Relaxed structures: P-3m1 CaMg2Sb2(0001) on P63/mmc MoS2(0001)

4 cells of CaMg2Sb2(0001) on 9 of MoS2(0001), with [1-210] along [11-20]; the film is strained by +2.4% and +2.4% in the plane and −1.4% along its normal. The learned potential PET-MAD placed the film on the substrate, for up to three pairs of terminations. DFT then relaxed up to 6 Å on each side of the interface, with the rest of the substrate held and the rest of the film rigid, and the same atoms of each slab alone.

The interface (12 Ca, 24 Mg, 36 Mo, 72 S and 24 Sb atoms), relaxed in r2SCAN+rVV10:
168
Lattice="9.5243 0 0 -4.7622 8.2483 0 0 0 57.6" pbc="T T F"
S 1.586 0.918 6.752
S 4.761 0.918 6.752
S 7.936 0.918 6.752
S -0.001 3.667 6.752
S 3.174 3.667 6.752
S 6.348 3.667 6.752
S -1.589 6.417 6.752
S 1.586 6.417 6.752
S 4.761 6.417 6.752
Mo -0.002 1.833 8.307
Mo 3.173 1.833 8.307
Mo 6.347 1.833 8.307
Mo -1.59 4.583 8.307
Mo 1.585 4.583 8.307
Mo 4.76 4.583 8.307
Mo -3.177 7.332 8.307
Mo -0.002 7.332 8.307
Mo 3.173 7.332 8.307
S 1.585 0.918 9.863
S 4.76 0.918 9.863
S 7.935 0.918 9.863
S -0.002 3.668 9.863
S 3.173 3.668 9.863
S 6.348 3.668 9.863
S -1.589 6.417 9.863
S 1.585 6.417 9.863
S 4.76 6.417 9.863
S 0 1.833 12.913
S 3.175 1.833 12.913
S 6.349 1.833 12.913
S -1.587 4.582 12.913
S 1.587 4.582 12.913
S 4.762 4.582 12.913
S -3.175 7.332 12.913
S 0 7.332 12.913
S 3.175 7.332 12.913
Mo 1.587 0.916 14.468
Mo 4.762 0.916 14.468
Mo 7.937 0.916 14.468
Mo 0 3.666 14.468
Mo 3.175 3.666 14.468
Mo 6.349 3.666 14.468
Mo -1.587 6.415 14.468
Mo 1.587 6.415 14.468
Mo 4.762 6.415 14.468
S 0 1.833 16.024
S 3.175 1.833 16.024
S 6.349 1.833 16.024
S -1.587 4.582 16.024
S 1.587 4.582 16.024
S 4.762 4.582 16.024
S -3.175 7.332 16.024
S 0 7.332 16.024
S 3.175 7.332 16.024
S 1.587 0.916 19.114
S 4.762 0.916 19.114
S 7.937 0.916 19.114
S 0 3.666 19.114
S 3.175 3.666 19.114
S 6.349 3.666 19.114
S -1.587 6.415 19.114
S 1.587 6.415 19.114
S 4.762 6.415 19.114
Mo 0 1.833 20.669
Mo 3.175 1.833 20.669
Mo 6.349 1.833 20.669
Mo -1.587 4.582 20.669
Mo 1.587 4.582 20.669
Mo 4.762 4.582 20.669
Mo -3.175 7.332 20.669
Mo 0 7.332 20.669
Mo 3.175 7.332 20.669
S 1.587 0.916 22.225
S 4.762 0.916 22.225
S 7.937 0.916 22.225
S 0 3.666 22.225
S 3.175 3.666 22.225
S 6.349 3.666 22.225
S -1.587 6.415 22.225
S 1.587 6.415 22.225
S 4.762 6.415 22.225
S 6.352 1.851 25.242
S -0.008 7.33 25.243
S 3.188 7.33 25.243
S 3.157 1.85 25.301
S 0.023 1.851 25.302
S -1.574 4.582 25.294
S 1.59 4.563 25.302
S 4.755 4.582 25.293
S -3.172 7.349 25.293
Mo 4.775 0.916 26.794
Mo 7.93 0.916 26.794
Mo 6.352 3.667 26.832
Mo -1.581 6.423 26.833
Mo 1.59 6.431 26.796
Mo 4.762 6.423 26.832
Mo 1.591 0.914 26.874
Mo -0.004 3.675 26.876
Mo 3.184 3.674 26.875
S -0.033 1.817 28.418
S 3.214 1.817 28.418
S 6.352 1.821 28.355
S -1.606 4.6 28.42
S 1.59 4.628 28.419
S 4.786 4.599 28.419
S -3.172 7.314 28.419
S 0.018 7.346 28.356
S 3.163 7.346 28.356
Mg 6.351 5.485 30.956
Mg -0.752 1.387 31.053
Mg 3.926 1.387 31.054
Mg 1.587 5.44 31.053
Sb 6.35 2.747 31.775
Sb -0.803 6.856 31.774
Sb 3.981 6.854 31.772
Sb 1.587 2.738 31.879
Ca -0.81 4.121 33.638
Ca 3.983 4.12 33.639
Ca -3.175 8.218 33.638
Ca 1.587 8.235 33.61
Sb 3.973 1.359 35.448
Sb 8.728 1.359 35.448
Sb 1.588 5.489 35.448
Sb 6.35 5.485 35.46
Mg 1.588 2.736 36.336
Mg 6.35 2.736 36.336
Mg -0.793 6.86 36.336
Mg 3.969 6.86 36.336
Mg 3.969 1.361 38.34
Mg 8.731 1.361 38.34
Mg 1.588 5.485 38.34
Mg 6.35 5.485 38.34
Sb 1.587 2.736 39.229
Sb 6.349 2.736 39.229
Sb -0.794 6.86 39.229
Sb 3.968 6.86 39.229
Ca -0.793 4.11 41.054
Ca 3.969 4.11 41.054
Ca -3.174 8.235 41.054
Ca 1.588 8.235 41.054
Sb 3.969 1.361 42.879
Sb 8.731 1.361 42.879
Sb 1.588 5.485 42.879
Sb 6.35 5.485 42.879
Mg 1.588 2.736 43.767
Mg 6.35 2.736 43.767
Mg -0.793 6.86 43.767
Mg 3.969 6.86 43.767
Mg 3.969 1.361 45.772
Mg 8.731 1.361 45.772
Mg 1.588 5.485 45.772
Mg 6.35 5.485 45.772
Sb 1.587 2.736 46.661
Sb 6.349 2.736 46.661
Sb -0.794 6.86 46.661
Sb 3.968 6.86 46.661
Ca -0.794 4.115 48.438
Ca 3.969 4.115 48.438
Ca -3.175 8.239 48.438
Ca 1.588 8.239 48.438
Sb 3.965 1.362 50.358
Sb 8.727 1.362 50.358
Sb 1.584 5.486 50.358
Sb 6.346 5.486 50.358
Mg 1.582 2.736 50.884
Mg 6.344 2.736 50.884
Mg -0.799 6.86 50.884
Mg 3.963 6.86 50.884

The strained slab of P-3m1 CaMg2Sb2(0001) alone (12 Ca, 24 Mg and 24 Sb atoms), relaxed in r2SCAN+rVV10:
60
Lattice="9.5243 0 0 -4.7622 8.2483 0 0 0 33.6" pbc="T T F"
Mg 3.968 1.365 6.978
Mg 8.725 1.365 6.976
Mg 1.586 5.49 6.978
Mg 6.346 5.489 6.975
Sb 1.586 2.739 7.498
Sb 6.348 2.74 7.49
Sb -0.795 6.864 7.493
Sb 3.966 6.865 7.493
Ca -0.791 4.109 9.416
Ca 3.97 4.108 9.415
Ca -3.173 8.235 9.414
Ca 1.589 8.232 9.416
Sb 3.967 1.358 11.193
Sb 8.73 1.359 11.192
Sb 1.587 5.483 11.193
Sb 6.349 5.483 11.191
Mg 1.586 2.734 12.076
Mg 6.348 2.734 12.076
Mg -0.795 6.858 12.076
Mg 3.967 6.858 12.076
Mg 3.967 1.359 14.081
Mg 8.729 1.359 14.081
Mg 1.586 5.483 14.081
Mg 6.348 5.483 14.081
Sb 1.586 2.733 14.97
Sb 6.348 2.733 14.97
Sb -0.796 6.857 14.97
Sb 3.967 6.857 14.97
Ca -0.795 4.108 16.795
Ca 3.967 4.108 16.795
Ca -3.176 8.232 16.795
Ca 1.586 8.232 16.795
Sb 3.967 1.359 18.62
Sb 8.729 1.359 18.62
Sb 1.586 5.483 18.62
Sb 6.348 5.483 18.62
Mg 1.586 2.734 19.508
Mg 6.348 2.734 19.508
Mg -0.795 6.858 19.508
Mg 3.967 6.858 19.508
Mg 3.967 1.359 21.513
Mg 8.729 1.359 21.513
Mg 1.586 5.483 21.513
Mg 6.348 5.483 21.513
Sb 1.586 2.733 22.402
Sb 6.348 2.733 22.402
Sb -0.796 6.857 22.402
Sb 3.967 6.857 22.402
Ca -0.795 4.113 24.178
Ca 3.967 4.113 24.178
Ca -3.176 8.237 24.178
Ca 1.586 8.237 24.178
Sb 3.963 1.359 26.099
Sb 8.725 1.359 26.099
Sb 1.582 5.484 26.099
Sb 6.344 5.484 26.099
Mg 1.58 2.733 26.625
Mg 6.343 2.733 26.625
Mg -0.801 6.858 26.625
Mg 3.961 6.858 26.625
